Relaxed structures from a DFT study of the gas-phase abstraction TaF5 + H → TaF4 + HF

They can include metastable forms and fragments. Learned potentials proposed many of the starting structures.

The reactants' complex (5 F, 1 H and 1 Ta atoms, doublet), relaxed in ωB97X-D3(BJ):
7
pbc="F F F"
Ta 0.265 -0.445 -0.403
F 1.317 -1.491 0.702
F 0.993 1.106 0.369
F 0.898 0.082 -2.059
F -1.425 0.073 0.145
F -0.461 -1.999 -1.173
H -1.587 2.674 2.419
